Relaxed structures: P63/mmc Ru(0001) on P42/mnm SnO2(100)

12 cells of Ru(0001) on 5 of SnO2(100), with [1-210] along [012]; the film is strained by +3.2% and −2.5% in the plane and +0.1% along its normal. The learned potential PET-MAD placed the film on the substrate, for up to three pairs of terminations. DFT then relaxed up to 6 Å on each side of the interface, with the rest of the substrate held and the rest of the film rigid, and the same atoms of each slab alone.

The interface (O80Ru72Sn40), relaxed in r2SCAN+rVV10:
192
Lattice="-6.4097 4.7519 0 -3.2048 -9.5039 0 0 0 44.8" pbc="T T F"
O -3.206 -7.779 7.013
O -6.411 -3.027 7.013
O -3.206 -3.027 7.013
O -6.41 1.725 7.013
O -3.206 1.725 7.013
Sn -4.808 -7.183 8.047
Sn -8.013 -2.431 8.047
Sn -4.808 -2.431 8.047
Sn -1.603 -2.431 8.047
Sn -4.808 2.321 8.047
O -6.41 -6.079 8.907
O -3.205 -6.079 8.907
O -6.41 -1.327 8.907
O -3.205 -1.327 8.907
O -6.41 3.425 8.907
O -8.013 -3.779 9.565
O -4.809 -3.779 9.565
O -1.604 -3.779 9.565
O -4.809 0.973 9.565
O -1.604 0.973 9.565
Sn -3.206 -9.499 10.449
Sn -6.411 -4.747 10.449
Sn -3.206 -4.747 10.449
Sn -6.411 0.005 10.449
Sn -3.206 0.005 10.449
O -8.013 -5.681 11.357
O -4.809 -5.681 11.357
O -8.013 -0.93 11.357
O -4.809 -0.93 11.357
O -1.604 -0.93 11.357
O -3.205 -8.053 11.908
O -6.41 -3.301 11.908
O -3.205 -3.301 11.908
O -6.41 1.451 11.908
O -3.205 1.451 11.908
Sn -4.807 -7.128 12.821
Sn -8.012 -2.376 12.821
Sn -4.807 -2.376 12.821
Sn -1.602 -2.376 12.821
Sn -4.807 2.376 12.821
O -6.41 -6.204 13.745
O -3.205 -6.204 13.745
O -6.41 -1.452 13.745
O -3.205 -1.452 13.745
O -6.41 3.3 13.745
O -8.012 -3.828 14.273
O -4.807 -3.828 14.273
O -1.602 -3.828 14.273
O -4.807 0.923 14.273
O -1.602 0.924 14.273
Sn -6.41 -4.752 15.197
Sn -3.205 -4.752 15.197
Sn -6.41 0 15.197
Sn -3.205 0 15.197
Sn 0 0 15.197
O -8.012 -5.676 16.121
O -4.807 -5.676 16.121
O -8.012 -0.924 16.121
O -4.807 -0.923 16.121
O -1.602 -0.923 16.121
O -3.205 -8.052 16.649
O -6.41 -3.299 16.649
O -3.205 -3.3 16.649
O -6.41 1.452 16.649
O -3.205 1.452 16.649
Sn -4.807 -7.128 17.573
Sn -8.012 -2.376 17.573
Sn -4.807 -2.376 17.573
Sn -1.602 -2.376 17.573
Sn -4.807 2.376 17.573
O -6.41 -6.204 18.497
O -3.205 -6.204 18.497
O -6.41 -1.452 18.497
O -3.205 -1.452 18.497
O -6.41 3.3 18.497
O -8.012 -3.828 19.026
O -4.807 -3.828 19.026
O -1.602 -3.828 19.026
O -4.807 0.923 19.026
O -1.602 0.924 19.026
Sn -6.41 -4.752 19.949
Sn -3.205 -4.752 19.949
Sn -6.41 0 19.949
Sn -3.205 0 19.949
Sn 0 0 19.949
O -8.009 -5.67 20.876
O -4.804 -5.672 20.864
O -8.016 -0.908 20.895
O -4.801 -0.929 20.868
O -1.609 -0.906 20.876
O -3.169 -8.043 21.393
O -6.424 -3.3 21.405
O -3.207 -3.288 21.399
O -6.418 1.47 21.382
O -3.206 1.461 21.384
Sn -4.791 -7.153 22.28
Sn -4.809 -2.392 22.323
Sn -1.615 -2.364 22.309
Sn -4.812 2.388 22.313
Sn -7.999 -2.357 22.36
O -6.361 -1.435 23.23
O -6.441 3.301 23.215
O -6.363 -6.254 23.255
O -3.244 -6.233 23.27
O -3.218 -1.48 23.319
O -4.835 -3.893 23.75
O -1.615 -3.845 23.737
O -4.815 0.841 23.653
O -1.543 0.83 23.697
O -7.997 -3.868 23.789
Sn -3.193 0.098 24.642
Sn -6.438 -4.809 24.719
Sn -3.173 -4.768 24.715
Sn -6.438 0.045 24.687
Sn -6.359 4.694 24.728
O -7.914 -1.298 25.3
O -4.865 3.292 25.303
O -1.671 -1.813 25.779
O -5.25 -7.051 26.039
O -4.796 -1.66 25.98
Ru -2.974 1.036 27.134
Ru -5.869 -5.539 27.235
Ru -1.097 -3.202 27.235
Ru -0.855 -0.573 27.222
Ru -5.392 -0.047 27.162
Ru -5.08 2.718 27.204
Ru -3.72 -7.232 27.259
Ru -3.471 -4.479 27.31
Ru -8.029 -4.01 27.285
Ru -5.65 -2.929 27.253
Ru -3.171 -1.695 27.251
Ru -7.816 -1.322 27.281
Ru -3.154 -8.672 29.318
Ru -5.289 -7.115 29.348
Ru -2.898 -5.933 29.344
Ru -7.43 -5.524 29.29
Ru -5.037 -4.316 29.338
Ru -2.606 -3.127 29.326
Ru -7.158 -2.758 29.324
Ru -4.78 -1.563 29.342
Ru -2.377 -0.353 29.31
Ru -6.891 0.02 29.285
Ru -4.496 1.21 29.253
Ru -6.622 2.785 29.323
Ru -3.759 -7.232 31.447
Ru -5.899 -5.643 31.427
Ru -8.032 -4.067 31.435
Ru -5.63 -2.878 31.448
Ru -3.225 -1.679 31.427
Ru -0.823 -0.499 31.443
Ru -5.36 -0.081 31.425
Ru -7.494 1.482 31.425
Ru -5.093 2.655 31.435
Ru -3.486 -4.457 31.468
Ru -7.768 -1.291 31.451
Ru -2.971 1.09 31.456
Ru -3.167 -8.688 33.586
Ru -5.303 -7.104 33.586
Ru -2.9 -5.916 33.586
Ru -7.44 -5.52 33.586
Ru -5.036 -4.332 33.586
Ru -2.633 -3.144 33.586
Ru -7.173 -2.748 33.586
Ru -4.769 -1.56 33.586
Ru -2.366 -0.372 33.586
Ru -6.906 0.024 33.586
Ru -4.502 1.212 33.586
Ru -6.639 2.796 33.586
Ru -3.766 -7.235 35.733
Ru -5.903 -5.651 35.733
Ru -3.499 -4.463 35.733
Ru -8.039 -4.067 35.733
Ru -5.636 -2.879 35.733
Ru -3.232 -1.691 35.733
Ru -7.772 -1.295 35.733
Ru -0.828 -0.503 35.733
Ru -5.369 -0.107 35.733
Ru -2.965 1.081 35.733
Ru -7.505 1.476 35.733
Ru -5.101 2.664 35.733
Ru -3.176 -8.691 37.787
Ru -5.313 -7.107 37.787
Ru -2.909 -5.919 37.787
Ru -7.45 -5.523 37.787
Ru -5.046 -4.335 37.787
Ru -2.642 -3.147 37.787
Ru -7.182 -2.751 37.787
Ru -4.779 -1.563 37.787
Ru -2.375 -0.375 37.787
Ru -6.915 0.021 37.787
Ru -4.512 1.209 37.787
Ru -6.648 2.793 37.787

The strained slab of P63/mmc Ru(0001) alone (Ru72), relaxed in r2SCAN+rVV10:
72
Lattice="-6.4097 4.7519 0 -3.2048 -9.5039 0 0 0 24" pbc="T T F"
Ru -3.757 -7.22 6.74
Ru -5.893 -5.636 6.74
Ru -3.49 -4.448 6.74
Ru -8.03 -4.052 6.74
Ru -5.626 -2.864 6.74
Ru -3.222 -1.676 6.74
Ru -7.763 -1.28 6.74
Ru -0.819 -0.488 6.74
Ru -5.359 -0.092 6.74
Ru -2.955 1.096 6.74
Ru -7.495 1.492 6.74
Ru -5.092 2.68 6.74
Ru -3.164 -8.678 8.78
Ru -5.301 -7.094 8.78
Ru -2.897 -5.906 8.78
Ru -7.438 -5.51 8.78
Ru -5.034 -4.322 8.78
Ru -2.63 -3.134 8.78
Ru -7.17 -2.738 8.78
Ru -4.767 -1.55 8.78
Ru -2.363 -0.362 8.78
Ru -6.903 0.034 8.78
Ru -4.5 1.222 8.78
Ru -6.636 2.806 8.78
Ru -3.763 -7.218 10.908
Ru -5.9 -5.634 10.908
Ru -3.496 -4.447 10.908
Ru -8.036 -4.051 10.908
Ru -5.633 -2.862 10.908
Ru -3.229 -1.674 10.908
Ru -7.769 -1.279 10.908
Ru -0.826 -0.486 10.908
Ru -5.366 -0.091 10.908
Ru -2.962 1.097 10.908
Ru -7.502 1.494 10.908
Ru -5.099 2.682 10.908
Ru -3.158 -8.677 13.057
Ru -5.295 -7.093 13.057
Ru -2.891 -5.905 13.057
Ru -7.431 -5.509 13.057
Ru -5.028 -4.321 13.057
Ru -2.624 -3.133 13.057
Ru -7.164 -2.737 13.057
Ru -4.761 -1.549 13.057
Ru -2.357 -0.361 13.057
Ru -6.897 0.035 13.057
Ru -4.494 1.223 13.057
Ru -6.63 2.807 13.057
Ru -3.757 -7.224 15.205
Ru -5.894 -5.64 15.205
Ru -3.49 -4.452 15.205
Ru -8.031 -4.056 15.205
Ru -5.627 -2.868 15.205
Ru -3.223 -1.68 15.205
Ru -7.763 -1.284 15.205
Ru -0.82 -0.492 15.205
Ru -5.36 -0.096 15.205
Ru -2.956 1.092 15.205
Ru -7.496 1.488 15.205
Ru -5.093 2.676 15.205
Ru -3.168 -8.68 17.259
Ru -5.304 -7.096 17.259
Ru -2.901 -5.908 17.259
Ru -7.441 -5.512 17.259
Ru -5.037 -4.324 17.259
Ru -2.634 -3.136 17.259
Ru -7.174 -2.74 17.259
Ru -4.77 -1.552 17.259
Ru -2.366 -0.364 17.259
Ru -6.907 0.032 17.259
Ru -4.503 1.22 17.259
Ru -6.64 2.804 17.259
